Relaxed structures: I41/amd Sn(100) on Fm-3m CaO(100)

5 cells of Sn(100) on 8 of CaO(100), with [01-1] along [011]; the film is strained by +3.9% and −4.8% in the plane and +0.7% along its normal. The learned potential PET-MAD placed the film on the substrate, for up to three pairs of terminations. DFT then relaxed up to 6 Å on each side of the interface, with the rest of the substrate held and the rest of the film rigid, and the same atoms of each slab alone.

The interface (Ca64O64Sn40), relaxed in r2SCAN+rVV10:
168
Lattice="6.7783 0 0 0 13.5567 0 0 0 43.2" pbc="T T F"
Ca 1.696 1.692 7.331
Ca 5.085 1.692 7.331
Ca 1.696 5.081 7.331
Ca 5.085 5.081 7.331
Ca 1.696 8.47 7.331
Ca 5.085 8.47 7.331
Ca 1.696 11.859 7.331
Ca 5.085 11.859 7.331
O -0.001 3.386 7.362
O 3.389 3.386 7.362
O -0.001 6.775 7.362
O 3.389 6.775 7.362
O -0.001 10.165 7.362
O 3.389 10.165 7.362
O -0.001 13.554 7.362
O 3.389 13.554 7.362
Ca 0.001 -0.001 9.697
Ca 3.39 -0.001 9.697
O 1.694 1.694 9.707
O 5.083 1.694 9.707
Ca 0.001 3.388 9.697
Ca 3.39 3.388 9.697
O 1.694 5.084 9.707
O 5.083 5.084 9.707
Ca 0.001 6.777 9.697
Ca 3.39 6.777 9.697
O 1.694 8.473 9.707
O 5.083 8.473 9.707
Ca 0.001 10.166 9.697
Ca 3.39 10.166 9.697
O 1.694 11.862 9.707
O 5.083 11.862 9.707
O 0 0 12.089
O 3.389 0 12.089
Ca 1.695 1.695 12.089
Ca 5.084 1.695 12.089
O 0 3.389 12.089
O 3.389 3.389 12.089
Ca 1.695 5.084 12.089
Ca 5.084 5.084 12.089
O 0 6.778 12.089
O 3.389 6.778 12.089
Ca 1.695 8.473 12.089
Ca 5.084 8.473 12.089
O 0 10.167 12.089
O 3.389 10.167 12.089
Ca 1.695 11.862 12.089
Ca 5.084 11.862 12.089
Ca 0 0 14.485
Ca 3.389 0 14.485
O 1.695 1.695 14.485
O 5.084 1.695 14.485
Ca 0 3.389 14.485
Ca 3.389 3.389 14.485
O 1.695 5.084 14.485
O 5.084 5.084 14.485
Ca 0 6.778 14.485
Ca 3.389 6.778 14.485
O 1.695 8.473 14.485
O 5.084 8.473 14.485
Ca 0 10.167 14.485
Ca 3.389 10.167 14.485
O 1.695 11.862 14.485
O 5.084 11.862 14.485
O 0 0 16.882
O 3.389 0 16.882
Ca 1.695 1.695 16.882
Ca 5.084 1.695 16.882
O 0 3.389 16.882
O 3.389 3.389 16.882
Ca 1.695 5.084 16.882
Ca 5.084 5.084 16.882
O 0 6.778 16.882
O 3.389 6.778 16.882
Ca 1.695 8.473 16.882
Ca 5.084 8.473 16.882
O 0 10.167 16.882
O 3.389 10.167 16.882
Ca 1.695 11.862 16.882
Ca 5.084 11.862 16.882
Ca 0 0 19.278
Ca 3.389 0 19.278
O 1.695 1.695 19.278
O 5.084 1.695 19.278
Ca 0 3.389 19.278
Ca 3.389 3.389 19.278
O 1.695 5.084 19.278
O 5.084 5.084 19.278
Ca 0 6.778 19.278
Ca 3.389 6.778 19.278
O 1.695 8.473 19.278
O 5.084 8.473 19.278
Ca 0 10.167 19.278
Ca 3.389 10.167 19.278
O 1.695 11.862 19.278
O 5.084 11.862 19.278
Ca 5.084 5.085 21.643
Ca 5.085 11.863 21.639
O 0.013 0.017 21.674
O 3.376 0.014 21.677
Ca 1.695 1.695 21.667
Ca 5.084 1.696 21.669
O 0.015 3.377 21.679
O 3.377 3.375 21.678
Ca 1.695 5.084 21.669
O 0.013 6.793 21.678
O 3.375 6.791 21.679
Ca 1.695 8.473 21.667
Ca 5.085 8.473 21.669
O 0.015 10.154 21.677
O 3.378 10.152 21.673
Ca 1.695 11.863 21.665
O 5.085 1.697 23.948
O 1.695 5.085 23.944
O 5.085 5.085 23.926
O 5.085 8.472 23.947
O 1.696 11.863 23.933
O 5.085 11.863 23.918
Ca 3.448 3.422 24.066
Ca 6.745 3.45 24.067
Ca 3.424 6.719 24.067
Ca 6.721 6.747 24.067
Ca 3.45 10.202 24.057
Ca 6.747 10.23 24.064
Ca 3.423 13.495 24.064
Ca 6.72 13.524 24.058
O 1.696 1.695 24.24
O 1.696 8.475 24.24
Sn 1.691 1.684 26.47
Sn 1.707 8.489 26.47
Sn 2.989 11.066 27.318
Sn 0.414 12.662 27.317
Sn 4.396 0.296 27.389
Sn 5.781 3.099 27.402
Sn 2.969 4.268 27.382
Sn 0.435 5.904 27.384
Sn 4.4 7.073 27.398
Sn 5.785 9.876 27.389
Sn 0.986 0.29 29.991
Sn 2.351 2.976 30.033
Sn 1.053 7.2 30.033
Sn 2.418 9.886 29.993
Sn 5.117 1.751 30.108
Sn 5.066 8.424 30.105
Sn 6.413 11.112 30.142
Sn 3.768 12.621 30.143
Sn 6.462 4.435 30.162
Sn 3.72 5.741 30.161
Sn 4.34 0.195 33.096
Sn 1.772 1.829 33.091
Sn 5.696 2.906 33.096
Sn 3.127 4.541 33.091
Sn 0.273 5.617 33.096
Sn 4.483 7.252 33.091
Sn 1.629 8.329 33.096
Sn 5.839 9.963 33.091
Sn 2.984 11.04 33.096
Sn 0.416 12.675 33.091
Sn 0.998 0.288 35.893
Sn 5.111 1.743 35.899
Sn 2.354 2.999 35.893
Sn 6.467 4.454 35.899
Sn 3.71 5.711 35.893
Sn 1.044 7.166 35.899
Sn 5.066 8.422 35.893
Sn 2.4 9.877 35.899
Sn 6.421 11.133 35.893
Sn 3.756 12.588 35.899

The strained slab of I41/amd Sn(100) alone (Sn40), relaxed in r2SCAN+rVV10:
40
Lattice="6.7783 0 0 0 13.5567 0 0 0 22.4" pbc="T T F"
Sn 4.41 0.329 6.909
Sn 1.716 1.728 6.894
Sn 5.762 3.043 6.91
Sn 3.071 4.44 6.897
Sn 0.341 5.754 6.906
Sn 4.429 7.15 6.901
Sn 1.698 8.465 6.904
Sn 5.784 9.863 6.901
Sn 3.052 11.175 6.905
Sn 0.363 12.573 6.897
Sn 1.001 0.292 9.677
Sn 5.125 1.762 9.691
Sn 2.355 3.003 9.677
Sn 6.481 4.475 9.687
Sn 3.711 5.713 9.681
Sn 1.058 7.184 9.685
Sn 5.067 8.425 9.684
Sn 2.414 9.896 9.685
Sn 6.424 11.138 9.681
Sn 3.769 12.606 9.687
Sn 4.339 0.188 12.703
Sn 1.77 1.823 12.698
Sn 5.694 2.899 12.703
Sn 3.126 4.534 12.698
Sn 0.272 5.61 12.703
Sn 4.482 7.245 12.698
Sn 1.627 8.322 12.703
Sn 5.838 9.957 12.698
Sn 2.983 11.033 12.703
Sn 0.415 12.668 12.698
Sn 0.997 0.281 15.5
Sn 5.11 1.736 15.506
Sn 2.353 2.993 15.5
Sn 6.466 4.448 15.506
Sn 3.709 5.704 15.5
Sn 1.043 7.159 15.506
Sn 5.064 8.415 15.5
Sn 2.399 9.87 15.506
Sn 6.42 11.127 15.5
Sn 3.754 12.582 15.506
